Relaxed structures: C2/m TaSb2(20-1) on P63mc AlN(11-20)

3 cells of TaSb2(20-1) on 3 of AlN(11-20), with [1-12] along [1-101]; the film is strained by +2.6% and −2.0% in the plane and +0.1% along its normal. The learned potential PET-MAD placed the film on the substrate, for up to three pairs of terminations. DFT then relaxed up to 6 Å on each side of the interface, with the rest of the substrate held and the rest of the film rigid, and the same atoms of each slab alone.

The interface (72 Al, 72 N, 36 Sb and 18 Ta atoms), relaxed in r2SCAN+rVV10:
198
Lattice="4.9718 5.3721 0 -9.9436 5.3721 0 0 0 46.08" pbc="T T F"
N -4.349 4.478 6.962
N 0.623 4.478 6.962
N -6.837 6.269 6.961
N -1.865 6.269 6.961
N 3.107 6.269 6.961
N -4.349 9.85 6.962
Al -0.103 0.734 7.132
Al -7.559 4.64 7.129
Al -2.587 4.64 7.129
Al 2.385 4.64 7.129
Al -5.074 6.106 7.132
Al -0.103 6.106 7.132
Al -2.484 1.804 8.444
Al -4.971 3.568 8.443
Al 0.001 3.568 8.443
Al -7.456 7.176 8.444
Al -2.484 7.176 8.444
Al -4.971 8.94 8.443
N 0.591 1.79 8.481
N -1.895 3.582 8.479
N 3.077 3.582 8.479
N -4.381 7.162 8.481
N 0.591 7.162 8.481
N -1.895 8.954 8.479
N -4.394 4.468 10.036
N 0.577 4.468 10.036
N -6.881 6.277 10.037
N -1.909 6.277 10.037
N 3.063 6.277 10.037
N -4.394 9.84 10.036
Al -0.009 0.891 10.056
Al -7.466 4.482 10.055
Al -2.494 4.482 10.055
Al 2.478 4.482 10.055
Al -4.981 6.263 10.056
Al -0.009 6.263 10.056
Al -2.494 1.794 11.591
N 0.582 1.79 11.589
Al -4.98 3.579 11.591
N -1.904 3.582 11.588
Al -0.009 3.579 11.591
N 3.068 3.582 11.588
Al -7.466 7.166 11.591
N -4.39 7.162 11.589
Al -2.494 7.166 11.591
N 0.582 7.162 11.589
Al -4.98 8.951 11.591
N -1.904 8.954 11.588
Al -0.008 0.895 13.138
Al -7.466 4.477 13.138
N -4.392 4.477 13.138
Al -2.494 4.477 13.138
N 0.58 4.477 13.138
Al 2.478 4.477 13.138
N -6.878 6.267 13.138
Al -4.98 6.267 13.138
N -1.906 6.267 13.138
Al -0.008 6.267 13.138
N 3.066 6.267 13.138
N -4.392 9.849 13.138
Al -2.494 1.791 14.688
N 0.58 1.791 14.688
Al -4.98 3.581 14.688
N -1.906 3.581 14.688
Al -0.008 3.581 14.688
N 3.066 3.581 14.688
Al -7.466 7.163 14.688
N -4.392 7.163 14.688
Al -2.494 7.163 14.688
N 0.58 7.163 14.688
Al -4.98 8.954 14.688
N -1.906 8.954 14.688
Al -0.008 0.895 16.239
Al -7.466 4.477 16.239
N -4.392 4.477 16.239
Al -2.494 4.477 16.239
N 0.58 4.477 16.239
Al 2.478 4.477 16.239
N -6.878 6.267 16.239
Al -4.98 6.267 16.239
N -1.906 6.267 16.239
Al -0.008 6.267 16.239
N 3.066 6.267 16.239
N -4.392 9.849 16.239
Al -2.494 1.791 17.79
N 0.58 1.791 17.79
Al -4.98 3.581 17.79
N -1.906 3.581 17.79
Al -0.008 3.581 17.79
N 3.066 3.581 17.79
Al -7.466 7.163 17.79
N -4.392 7.163 17.79
Al -2.494 7.163 17.79
N 0.58 7.163 17.79
Al -4.98 8.954 17.79
N -1.906 8.954 17.79
N -4.405 4.494 19.331
Al -2.508 4.479 19.317
N 0.592 4.472 19.331
N -1.91 6.27 19.337
Al -0.008 6.26 19.316
N 3.074 6.257 19.346
Al -0.004 0.886 19.351
Al -7.47 4.476 19.356
Al 2.493 4.467 19.356
N -6.883 6.27 19.35
Al -4.987 6.285 19.357
N -4.394 9.838 19.368
N -1.907 3.568 20.824
N 0.589 7.18 20.836
Al -2.482 1.778 20.901
N 0.581 1.771 20.923
Al -4.999 3.592 20.865
Al -0.018 3.556 20.853
N 3.081 3.57 20.925
Al -7.459 7.153 20.907
N -4.402 7.173 20.933
Al -2.513 7.171 20.878
N -1.923 8.96 20.928
Al -4.963 8.972 20.958
Al -0.021 6.232 22.312
N -4.404 4.509 22.4
Al -2.526 4.451 22.371
N 0.597 4.48 22.37
N -1.904 6.228 22.393
Al -0.027 0.911 22.505
Al 2.476 4.447 22.484
N 3.073 6.205 22.469
N -6.87 6.263 22.471
Al -4.971 6.291 22.52
Al -7.427 4.462 22.553
N -4.361 9.879 22.552
N -1.957 3.456 23.751
Al -0.193 3.67 23.829
N 0.573 7.093 23.806
Al -4.905 3.494 23.864
Al -2.409 7.193 23.895
Al -2.554 1.769 23.981
N 0.558 1.962 24.014
N 3.101 3.513 24.026
Al -7.512 7.16 23.96
N -4.267 7.239 24.023
N -1.745 8.878 24.04
Al -4.943 9.042 24.155
Sb -0.183 5.954 25.523
Sb -0.321 1.698 26.036
Sb -3.574 3.934 26.126
Sb -7.081 5.61 26.087
Sb 2.743 3.899 26.185
Sb -4.039 7.308 26.271
Ta -1.384 8.334 26.787
Ta 2.104 6.526 27.026
Ta -4.604 9.964 27.051
Ta 1.658 1.837 28.094
Ta -1.656 3.537 28.147
Ta -5.037 5.37 28.133
Sb 0.892 4.547 28.624
Sb -2.271 6.264 28.574
Sb -5.708 8.052 28.741
Sb -4.304 2.699 29.046
Sb -0.907 0.875 29.079
Sb -7.593 4.475 29.081
Sb -1.747 3.393 31.055
Sb -5.061 5.184 31.055
Sb -8.376 6.974 31.055
Sb 1.314 5.199 31.371
Sb -2 6.99 31.371
Sb -5.315 8.78 31.371
Ta -1.039 0.725 32.001
Ta -4.354 2.516 32.001
Ta -7.668 4.306 32.001
Ta 0.282 3.207 33.16
Ta -3.033 4.997 33.16
Ta -6.347 6.788 33.16
Sb 2.896 4.11 33.793
Sb -0.418 5.9 33.793
Sb -3.733 7.691 33.793
Sb -2.325 2.331 34.108
Sb -5.639 4.121 34.108
Sb -8.954 5.912 34.108
Sb 0.197 3.044 36.067
Sb -3.117 4.835 36.067
Sb -6.431 6.625 36.067
Sb 3.264 4.839 36.48
Sb -0.05 6.629 36.48
Sb -3.365 8.42 36.48
Ta -2.405 2.161 37.013
Ta -5.719 3.952 37.013
Ta -9.034 5.743 37.013
Ta 2.2 2.803 38.106
Ta -1.115 4.594 38.106
Ta -4.429 6.385 38.106
Sb 1.518 5.545 38.954
Sb -1.797 7.336 38.954
Sb -5.111 9.127 38.954
Sb -0.361 1.999 39.183
Sb -3.676 3.79 39.183
Sb -6.99 5.58 39.183

The strained slab of C2/m TaSb2(20-1) alone (36 Sb and 18 Ta atoms), relaxed in r2SCAN+rVV10:
54
Lattice="4.9718 5.3721 0 -9.9436 5.3721 0 0 0 26.88" pbc="T T F"
Sb -0.381 1.987 6.847
Sb -3.696 3.777 6.847
Sb -7.01 5.568 6.847
Sb 2.725 3.813 6.994
Sb -0.589 5.604 6.993
Sb -3.904 7.394 6.994
Ta 2.029 6.537 7.87
Ta -1.286 8.328 7.87
Ta -4.601 10.119 7.87
Ta 1.637 1.774 8.967
Ta -1.677 3.564 8.967
Ta -4.992 5.355 8.967
Sb 0.956 4.491 9.472
Sb -2.359 6.282 9.472
Sb -5.673 8.073 9.472
Sb -0.954 0.904 9.932
Sb -4.269 2.695 9.932
Sb -7.583 4.486 9.932
Sb -1.751 3.402 11.914
Sb -5.066 5.193 11.914
Sb -8.38 6.984 11.914
Sb 1.31 5.208 12.23
Sb -2.005 6.999 12.23
Sb -5.319 8.79 12.23
Ta -1.044 0.735 12.861
Ta -4.358 2.525 12.861
Ta -7.673 4.316 12.861
Ta 0.277 3.216 14.019
Ta -3.037 5.007 14.019
Ta -6.352 6.797 14.019
Sb 2.892 4.119 14.652
Sb -0.423 5.91 14.652
Sb -3.737 7.7 14.652
Sb -2.329 2.34 14.968
Sb -5.644 4.131 14.968
Sb -8.958 5.922 14.968
Sb 0.193 3.054 16.927
Sb -3.121 4.844 16.927
Sb -6.436 6.635 16.927
Sb 3.26 4.848 17.339
Sb -0.055 6.639 17.339
Sb -3.369 8.429 17.339
Ta -2.409 2.171 17.872
Ta -5.724 3.962 17.872
Ta -9.038 5.752 17.872
Ta 2.195 2.813 18.965
Ta -1.119 4.604 18.965
Ta -4.434 6.394 18.965
Sb 1.513 5.555 19.814
Sb -1.801 7.346 19.814
Sb -5.116 9.136 19.814
Sb -0.366 2.009 20.042
Sb -3.68 3.799 20.042
Sb -6.995 5.59 20.042
